Relaxed surfaces of NaLiSn2N2 (Pmc21)

Miller indices refer to the conventional cell with roughly a = 3.3 Å, b = 5.7 Å, c = 10.6 Å. A slab's termination, or an adsorbate's site, needn't be the most stable one. Unless it was free, the lattice is the bulk crystal's, which may come from another functional.

A (001) slab (4 Li, 8 N, 4 Na and 8 Sn atoms), relaxed in r2SCAN+rVV10 with the first 8 atoms held:
24
Lattice="6.5551 0 0 3.2809 5.6749 0 0 0 25.3744" pbc="T T F"
Na 1.683 0.971 12.687
Na 6.601 3.808 12.687
Li 5.023 1.007 13.079
Li 3.385 3.844 13.079
N 3.378 1.949 14.187
N 8.296 4.787 14.187
N 6.585 1.908 14.251
N 4.948 4.746 14.251
Na 3.206 1.85 7.444
Li 6.378 1.809 7.976
Li 4.759 4.616 7.976
N 1.484 0.856 8.752
N 6.355 3.666 8.828
N 4.832 0.94 8.901
N 3.232 3.712 8.901
Sn 8.087 2.801 9.885
Sn 6.473 5.599 9.885
Sn 9.695 5.594 10.014
Sn 4.787 2.762 10.128
Sn 3.329 0.041 15.288
Sn 1.701 2.862 15.288
Sn 0.074 0.043 15.38
Sn 4.984 2.875 15.446
Na 8.196 4.729 17.723

A (010) slab (4 Li, 8 N, 4 Na and 8 Sn atoms), relaxed in r2SCAN+rVV10:
24
Lattice="3.2759 0 0 0 10.5544 0 0 0 26.0164" pbc="T T F"
Sn 0 8.911 6.995
N 1.638 9.013 8.331
Li 1.638 4.987 8.629
N 0 3.984 9.231
Na 0 0.058 9.609
Sn 1.638 2.757 9.882
Sn 1.638 7.807 10.17
N 0 8.819 11.228
Na 0 5.118 11.276
N 1.638 3.481 12.047
Li 1.638 9.849 12.23
Sn 0 2.345 12.857
Sn 0 7.622 13.159
Li 1.638 4.572 13.787
N 1.638 8.758 13.97
Na 0 10.395 14.74
N 0 3.542 14.789
Sn 1.638 2.529 15.847
Sn 1.638 8.034 16.135
Na 0 5.335 16.407
N 0 9.261 16.786
Li 1.638 10.264 17.388
N 1.638 3.736 17.686
Sn 0 3.634 19.022

A (001) slab (2 Li, 4 N, 2 Na and 4 Sn atoms), relaxed in r2SCAN+rVV10 with the first 5 atoms held:
12
Lattice="3.2759 0 0 0 5.6778 0 0 0 22.7997" pbc="T T F"
N 1.638 4.699 8.974
Sn 1.638 2.773 10
Sn 0 5.598 10.113
Na 0 1.943 12.687
Li 1.638 4.853 13.079
Na 0 3.747 7.405
Li 1.638 0.841 7.961
N 0 1.781 8.84
N 1.638 0.987 14.133
N 0 3.911 14.062
Sn 1.638 2.922 15.241
Sn 0 0.079 15.291

A (011) slab (6 Li, 12 N, 6 Na and 12 Sn atoms), relaxed in r2SCAN+rVV10 with the first 17 atoms held:
36
Lattice="3.2759 0 0 0 11.9847 0 0 0 30.1195" pbc="T T F"
Li 1.638 10.053 12.41
Sn 0 7.589 12.709
Sn 1.638 1.765 12.784
N 0 3.197 13.144
Li 1.638 4.624 13.458
N 0 9.528 13.775
Na 0 11.776 14.788
Sn 1.638 9.039 15.168
Sn 0 3.017 15.349
N 1.638 4.446 15.602
Na 0 6.28 15.71
N 1.638 10.855 16.378
Li 1.638 0.758 17.41
Sn 0 10.279 17.709
Sn 1.638 4.454 17.784
N 0 5.886 18.144
Li 1.638 7.314 18.459
Sn 1.638 11.794 7.097
Li 1.638 7.716 7.61
N 0 0.946 8.05
Li 1.638 2.135 8.568
N 0 7.301 8.671
Sn 1.638 6.541 9.883
Na 0 9.272 9.948
Sn 0 0.485 10.218
N 1.638 1.884 10.578
Na 0 3.814 10.812
N 1.638 8.195 11.394
N 0 0.205 18.767
Na 0 2.458 19.307
Sn 1.638 11.907 20.275
Sn 0 5.889 20.428
N 1.638 7.173 20.525
Na 0 8.896 20.909
N 1.638 1.936 21.061
Sn 0 2.806 22.162

A (011) slab (6 Li, 12 N, 6 Na and 12 Sn atoms), relaxed in r2SCAN+rVV10 with the first 17 atoms held:
36
Lattice="3.2759 0 0 0 11.9847 0 0 0 30.1195" pbc="T T F"
Li 1.638 10.053 12.41
Sn 0 7.589 12.709
Sn 1.638 1.765 12.784
N 0 3.197 13.144
Li 1.638 4.624 13.458
N 0 9.528 13.775
Na 0 11.776 14.788
Sn 1.638 9.039 15.168
Sn 0 3.017 15.349
N 1.638 4.446 15.602
Na 0 6.28 15.71
N 1.638 10.855 16.378
Li 1.638 0.758 17.41
Sn 0 10.279 17.709
Sn 1.638 4.454 17.784
N 0 5.886 18.144
Li 1.638 7.314 18.459
Sn 1.638 11.681 7.179
Li 1.638 7.758 7.614
N 0 0.868 8.07
Li 1.638 2.075 8.563
N 0 7.315 8.669
Sn 1.638 6.544 9.872
Na 0 9.272 9.957
Sn 0 0.459 10.247
N 1.638 1.874 10.58
Na 0 3.804 10.803
N 1.638 8.189 11.396
N 0 0.204 18.772
Na 0 2.456 19.304
Sn 1.638 11.906 20.278
Sn 0 5.891 20.425
N 1.638 7.175 20.529
Na 0 8.899 20.905
N 1.638 1.937 21.061
Sn 0 2.813 22.156

A (111) slab (8 Li, 16 N, 8 Na and 16 Sn atoms), relaxed in r2SCAN+rVV10 with the first 18 atoms held:
48
Lattice="6.5551 0 0 1.6371 10.9291 0 0 0 25.5832" pbc="T T F"
Sn 1.583 6.892 11.223
Sn 4.849 7.002 11.246
N 1.741 0.228 11.484
N 4.948 0.301 11.461
N 6.458 5.6 11.83
N 3.251 5.651 11.886
Na 1.598 3.897 12.385
Li 4.813 4.285 12.452
Sn 6.616 1.042 12.657
Sn 3.35 1.148 12.693
Na 6.601 9.226 12.89
Li 3.385 9.595 13.027
Sn 6.501 6.155 13.964
Sn 3.212 6.265 13.986
N 1.741 10.42 14.225
N 4.948 10.493 14.201
N 1.614 4.914 14.626
N 4.82 4.863 14.57
Na 3.358 10.509 7.409
Li 6.608 10.829 7.824
Sn 6.497 7.068 7.983
Sn 3.223 7.137 8.082
N 6.579 0.589 8.682
N 3.384 0.51 8.772
N 1.548 6.26 9.107
N 4.894 6.293 9.129
Sn 1.691 1.537 9.624
Sn 4.997 1.643 9.694
Na 3.241 4.423 9.677
Li 6.397 4.838 9.911
Na 1.717 9.867 10.331
Li 4.987 10.342 10.473
Na 6.474 3.134 15.063
Li 3.229 3.65 15.145
Na 4.93 8.357 15.139
Li 1.762 8.639 15.243
Sn 4.977 0.046 15.58
Sn 1.704 0.112 15.639
N 6.631 9.09 16.622
N 3.297 9.136 16.662
Sn 4.89 5.288 16.867
Sn 1.597 5.377 16.85
N 3.21 4.031 17.16
N 6.559 4.057 17.264
Li 1.624 2.877 17.54
Na 4.866 2.49 17.884
Sn 1.679 8.464 17.935
Sn 4.962 8.528 17.948
